Relaxed structures: Fddd TiGe2(111) on F-43m AgI(110)

5 cells of TiGe2(111) on 4 of AgI(110), with [2-1-1] along [1-1-2]; the film is strained by +3.4% and −4.3% in the plane and +0.1% along its normal. The learned potential PET-MAD placed the film on the substrate, for up to three pairs of terminations. DFT then relaxed up to 6 Å on each side of the interface, with the rest of the substrate held and the rest of the film rigid, and the same atoms of each slab alone.

The interface (32 Ag, 60 Ge, 32 I and 30 Ti atoms), relaxed in r2SCAN+rVV10:
154
Lattice="4.6049 6.5123 0 -13.8147 6.5123 0 0 0 43.2" pbc="T T F"
I -0.395 1.716 7.047
I -9.605 8.228 7.047
I -5 8.228 7.047
I -0.395 8.228 7.047
Ag -2.735 2.559 8.378
Ag -11.945 9.072 8.378
Ag -7.34 9.072 8.378
Ag -2.735 9.072 8.378
Ag -13.541 6.713 9.274
Ag -8.936 6.713 9.274
Ag -4.332 6.713 9.274
Ag 0.273 6.713 9.274
I -6.726 5.031 9.555
I -2.121 5.031 9.555
I 2.484 5.031 9.555
I -6.726 11.543 9.555
I 0 1.628 11.753
Ag -6.907 3.256 11.753
Ag -2.302 3.256 11.753
Ag 2.302 3.256 11.753
I -9.21 8.14 11.753
I -4.605 8.14 11.753
I 0 8.14 11.753
Ag -6.907 9.768 11.753
Ag 0 0 14.056
I -6.907 4.884 14.056
I -2.302 4.884 14.056
I 2.302 4.884 14.056
Ag -9.21 6.512 14.056
Ag -4.605 6.512 14.056
Ag 0 6.512 14.056
I -6.907 11.396 14.056
I 0 1.628 16.358
Ag -6.907 3.256 16.358
Ag -2.302 3.256 16.358
Ag 2.302 3.256 16.358
I -9.21 8.14 16.358
I -4.605 8.14 16.358
I 0 8.14 16.358
Ag -6.907 9.768 16.358
Ag 0 0 18.661
I -6.907 4.884 18.661
I -2.302 4.884 18.661
I 2.302 4.884 18.661
Ag -9.21 6.512 18.661
Ag -4.605 6.512 18.661
Ag 0 6.512 18.661
I -6.907 11.396 18.661
Ag -2.788 2.811 20.48
Ag 2.032 2.978 20.717
I -9.176 8.4 20.856
I -0.276 1.516 21.013
Ag -6.68 3.316 21.083
I -4.468 8.201 21.061
Ag -6.724 9.842 21.088
I -0.307 7.669 21.244
I -7.062 5.644 22.594
I -11.474 5.553 22.822
I -2.73 4.279 22.906
I 2.24 4.781 22.908
Ag -4.347 6.788 23.604
Ag -0.106 0.448 23.718
Ag -0.281 5.803 23.702
Ag -9.464 7.919 23.66
Ge -2.088 1.447 25.123
Ge -11.298 9.222 25.059
Ge -2.109 6.823 25.199
Ge -6.538 10.28 25.178
Ge -6.509 4.886 25.253
Ge -4.594 8.328 25.86
Ge -4.576 3.164 26.019
Ge 0.051 4.428 26.018
Ge -9.164 6.942 26.035
Ge -9.13 12.176 26.019
Ti 0.368 7.119 26.347
Ti 0.385 1.856 26.363
Ti -8.783 4.394 26.43
Ti -4.214 5.785 26.368
Ti -8.797 9.599 26.366
Ti -2.18 3.125 27.384
Ti 2.436 4.394 27.366
Ti -11.387 5.676 27.385
Ti -6.787 6.981 27.354
Ti -2.2 8.37 27.405
Ge -1.706 5.693 27.51
Ge 2.916 6.963 27.501
Ge -10.892 8.248 27.523
Ge -6.285 9.549 27.667
Ge -6.269 4.392 27.777
Ge 0.22 3.158 28.612
Ge -8.999 5.75 28.639
Ge -4.391 7.061 28.61
Ge 0.214 8.361 28.621
Ge -8.996 10.956 28.613
Ge 0.778 5.737 28.917
Ge -13.037 7.037 28.918
Ge -8.438 8.327 28.93
Ge -3.808 4.423 28.956
Ge -3.848 9.631 28.958
Ge -1.941 1.775 29.877
Ge -6.528 5.712 29.948
Ge -1.937 6.985 29.888
Ge -11.16 9.588 29.882
Ge -6.553 10.905 29.911
Ti -1.385 4.398 30.245
Ti 3.214 5.705 30.231
Ti -10.604 7.017 30.238
Ti -5.999 8.322 30.248
Ti -5.997 3.106 30.251
Ti 0.515 1.768 31.229
Ti -8.694 4.373 31.229
Ti -4.09 5.675 31.229
Ti 0.515 6.978 31.229
Ti -8.694 9.583 31.229
Ge -3.509 3.071 31.534
Ge 1.095 4.373 31.534
Ge -8.114 6.978 31.534
Ge -3.509 8.28 31.534
Ge -8.114 12.188 31.534
Ge -6.267 4.401 32.544
Ge -1.663 5.704 32.544
Ge 2.942 7.006 32.544
Ge -10.872 8.308 32.544
Ge -6.267 9.611 32.544
Ge -1.08 3.085 32.846
Ge -10.29 5.69 32.846
Ge -5.685 6.992 32.846
Ge -1.08 8.295 32.846
Ge -10.29 10.9 32.846
Ge -3.82 4.436 33.72
Ge 0.785 5.739 33.72
Ge -13.029 7.041 33.72
Ge -8.425 8.344 33.72
Ge -3.82 9.646 33.72
Ti -3.27 1.809 34.158
Ti 1.334 3.112 34.158
Ti -7.875 5.717 34.158
Ti -3.27 7.019 34.158
Ti -7.875 10.927 34.158
Ti -5.92 3.137 35.062
Ti -1.315 4.44 35.062
Ti 3.29 5.742 35.062
Ti -10.524 7.045 35.062
Ti -5.92 8.347 35.062
Ge -0.902 1.878 35.461
Ge -5.507 5.786 35.461
Ge -0.902 7.088 35.461
Ge -10.112 9.693 35.461
Ge -5.507 10.996 35.461
Ge -3.624 3.947 36.174
Ge 0.981 5.25 36.174
Ge -12.834 6.552 36.174
Ge -8.229 7.855 36.174
Ge -3.624 9.157 36.174

The strained slab of Fddd TiGe2(111) alone (60 Ge and 30 Ti atoms), relaxed in r2SCAN+rVV10:
90
Lattice="4.6049 6.5123 0 -13.8147 6.5123 0 0 0 24" pbc="T T F"
Ge -1.84 1.002 6.493
Ge -6.445 4.909 6.493
Ge -1.84 6.211 6.493
Ge -11.05 8.816 6.493
Ge -6.445 10.118 6.493
Ge -4.592 3.057 7.217
Ge 0.012 4.36 7.217
Ge -9.197 6.964 7.217
Ge -4.593 8.267 7.217
Ge -9.198 12.174 7.217
Ti 0.439 1.819 7.641
Ti -8.771 4.424 7.641
Ti -4.166 5.727 7.641
Ti 0.439 7.029 7.641
Ti -8.771 9.634 7.641
Ti -2.221 3.143 8.584
Ti 2.384 4.445 8.584
Ti -11.431 5.747 8.584
Ti -6.826 7.05 8.584
Ti -2.221 8.352 8.584
Ge -6.29 4.407 8.945
Ge -1.685 5.71 8.945
Ge 2.919 7.012 8.945
Ge -10.895 8.315 8.945
Ge -6.29 9.617 8.945
Ge 0.194 3.196 9.845
Ge -9.016 5.801 9.845
Ge -4.411 7.103 9.845
Ge 0.194 8.406 9.845
Ge -9.016 11.011 9.845
Ge -3.838 4.457 10.188
Ge 0.767 5.759 10.188
Ge -13.048 7.062 10.188
Ge -8.443 8.364 10.188
Ge -3.838 9.667 10.188
Ge -1.95 1.838 11.184
Ge -6.555 5.746 11.184
Ge -1.95 7.048 11.184
Ge -11.16 9.653 11.184
Ge -6.555 10.956 11.184
Ti -6.006 3.144 11.491
Ti -1.401 4.447 11.491
Ti 3.204 5.749 11.491
Ti -10.611 7.052 11.491
Ti -6.006 8.354 11.491
Ti 0.497 1.796 12.492
Ti -8.713 4.401 12.492
Ti -4.108 5.703 12.492
Ti 0.497 7.005 12.492
Ti -8.713 9.61 12.492
Ge -3.528 3.099 12.796
Ge 1.077 4.401 12.796
Ge -8.133 7.006 12.796
Ge -3.528 8.308 12.796
Ge -8.133 12.216 12.796
Ge -6.286 4.429 13.807
Ge -1.681 5.731 13.807
Ge 2.923 7.034 13.807
Ge -10.891 8.336 13.807
Ge -6.286 9.639 13.807
Ge -1.099 3.113 14.109
Ge -10.308 5.718 14.109
Ge -5.703 7.02 14.109
Ge -1.099 8.323 14.109
Ge -10.308 10.928 14.109
Ge -3.838 4.464 14.983
Ge 0.766 5.767 14.983
Ge -13.048 7.069 14.983
Ge -8.443 8.371 14.983
Ge -3.838 9.674 14.983
Ti -3.289 1.837 15.421
Ti 1.316 3.14 15.421
Ti -7.894 5.745 15.421
Ti -3.289 7.047 15.421
Ti -7.894 10.954 15.421
Ti -5.938 3.165 16.325
Ti -1.333 4.468 16.325
Ti 3.271 5.77 16.325
Ti -10.543 7.072 16.325
Ti -5.938 8.375 16.325
Ge -0.921 1.906 16.724
Ge -5.526 5.814 16.724
Ge -0.921 7.116 16.724
Ge -10.131 9.721 16.724
Ge -5.526 11.023 16.724
Ge -3.643 3.975 17.437
Ge 0.962 5.278 17.437
Ge -12.853 6.58 17.437
Ge -8.248 7.883 17.437
Ge -3.643 9.185 17.437
